Relaxed crystal structures

Sc8RuAg2 (C2/m), relaxed in r2SCAN:
{"group": "C2/m", "cell": {"a": 16.149, "b": 4.788, "c": 6.218, "beta": 98.54}, "sites": [["Ru", "2a", 0, 0, 0], ["Sc", "4i", 0.0871, 0, 0.4006], ["Sc", "4i", 0.1597, 0, 0.9243], ["Sc", "4i", 0.2894, 0, 0.3778], ["Ag", "4i", 0.3355, 0, 0.832], ["Sc", "4i", 0.4696, 0, 0.2223]]}
